Relaxed structures: I-42d CuInTe2(110) on R3m GeTe(11-20)

1 cell of CuInTe2(110) on 2 of GeTe(11-20), with [1-1-1] along [1-100]; the film is strained by +0.0% and −4.8% in the plane and +2.4% along its normal. The learned potential PET-MAD placed the film on the substrate, for up to three pairs of terminations. DFT then relaxed up to 6 Å on each side of the interface, with the rest of the substrate held and the rest of the film rigid, and the same atoms of each slab alone.

The interface (11 Cu, 22 Ge, 11 In and 44 Te atoms), relaxed in r2SCAN+rVV10:
88
Lattice="-4.0385 6.0019 0 -4.6005 -6.0019 0 0 0 60.48" pbc="T T F"
Te -4.815 -3.241 7.202
Te -4.534 2.761 7.202
Ge -4.619 0.068 7.471
Ge -0.3 0.068 7.471
Ge -2.521 -3.065 9.082
Ge -2.24 2.937 9.082
Te -6.836 -0.219 9.276
Te -2.517 -0.219 9.276
Te -4.778 -3.207 11.469
Ge -4.406 0.078 11.548
Ge -0.087 0.078 11.548
Te -4.497 2.795 11.469
Ge -2.319 -3.014 13.532
Te -6.787 -0.207 13.532
Te -2.467 -0.207 13.532
Ge -2.038 2.988 13.532
Te -4.768 -3.208 15.621
Ge -4.338 -0.013 15.621
Ge -0.019 -0.013 15.621
Te -4.487 2.794 15.621
Ge -2.319 -3.014 17.709
Te -6.787 -0.207 17.709
Te -2.467 -0.207 17.709
Ge -2.038 2.988 17.709
Te -4.768 -3.208 19.797
Ge -4.338 -0.013 19.797
Ge -0.019 -0.013 19.797
Te -4.487 2.794 19.797
Ge -2.319 -3.014 21.886
Te -6.787 -0.207 21.886
Te -2.467 -0.207 21.886
Ge -2.038 2.988 21.886
Ge -4.363 -0.006 23.927
Ge -0.051 0.035 23.911
Te -4.784 -3.197 23.963
Te -4.483 2.795 23.96
Ge -2.347 -3.054 26.128
Te -6.809 -0.197 26.086
Te -2.517 -0.2 26.08
Ge -2.22 2.94 26.159
Te -4.746 -3.282 28.046
Ge -4.496 0.055 27.986
Ge -0.096 -0.067 28.072
Te -4.476 2.784 28.16
Te -2.726 -0.543 30.346
Te -7.262 -0.369 30.511
Cu -4.638 3.973 30.526
In -5.109 -2.109 30.59
Te -5.048 2.48 32.557
Cu -7.085 0.939 32.705
In -2.776 0.899 32.745
Te -5.058 -3.551 32.972
Te -7.075 -0.52 34.801
Cu -5.063 -2.042 35.022
In -4.777 3.89 34.966
Te -3.02 -0.529 35.144
Te -5.336 -3.52 37.069
In -7.098 0.905 37.219
Cu -2.759 0.93 37.216
Te -4.775 2.455 37.377
Te -2.752 -0.542 39.309
In -5.076 -2.09 39.472
Cu -4.78 3.927 39.468
Te -7.358 -0.522 39.622
Te -5.055 2.482 41.563
Cu -7.079 0.93 41.71
In -2.779 0.905 41.713
Te -5.056 -3.547 41.871
Te -7.071 -0.542 43.803
Cu -5.061 -2.075 43.962
In -4.795 3.912 43.965
Te -3.038 -0.522 44.116
Te -5.336 -3.52 46.057
In -7.098 0.905 46.206
Cu -2.759 0.93 46.204
Te -4.775 2.455 46.365
Te -2.752 -0.542 48.297
In -5.059 -2.109 48.446
Cu -4.78 3.914 48.461
Te -7.343 -0.541 48.628
Te -5.166 2.414 50.499
In -2.828 0.961 50.671
Te -5.03 -3.596 50.805
Cu -7.127 0.673 50.916
Cu -5.087 -1.559 52.267
In -4.638 4.435 52.311
Te -2.989 -0.404 53.108
Te -7.023 -0.357 53.26

The strained slab of I-42d CuInTe2(110) alone (11 Cu, 11 In and 22 Te atoms), relaxed in r2SCAN+rVV10:
44
Lattice="-4.0385 6.0019 0 -4.6005 -6.0019 0 0 0 38.4" pbc="T T F"
Te -7.518 -0.338 7.679
Te -2.893 -0.407 7.779
Cu -4.861 4.41 8.604
In -5.301 -1.458 8.681
Cu -7.039 0.723 9.962
Te -5.058 2.428 10.107
In -2.689 0.954 10.205
Te -4.936 -3.566 10.438
Te -7.105 -0.529 12.262
Cu -5.061 -2.044 12.488
In -4.82 3.898 12.473
Te -3.033 -0.489 12.604
Te -5.338 -3.517 14.552
In -7.1 0.909 14.701
Cu -2.761 0.934 14.699
Te -4.776 2.459 14.86
Te -2.753 -0.539 16.792
In -5.078 -2.087 16.954
Cu -4.782 3.93 16.951
Te -7.359 -0.519 17.105
Te -5.057 2.485 19.046
Cu -7.08 0.934 19.193
In -2.78 0.909 19.195
Te -5.058 -3.543 19.354
Te -7.073 -0.539 21.285
Cu -5.063 -2.072 21.445
In -4.797 3.915 21.448
Te -3.04 -0.519 21.598
Te -5.338 -3.517 23.54
In -7.1 0.909 23.689
Cu -2.761 0.934 23.687
Te -4.776 2.459 23.848
Te -2.753 -0.539 25.779
In -5.061 -2.106 25.928
Cu -4.782 3.918 25.943
Te -7.345 -0.538 26.111
Te -5.168 2.418 27.982
In -2.829 0.965 28.154
Te -5.031 -3.593 28.287
Cu -7.128 0.676 28.399
Cu -5.088 -1.555 29.749
In -4.64 4.439 29.794
Te -2.99 -0.401 30.591
Te -7.025 -0.354 30.742
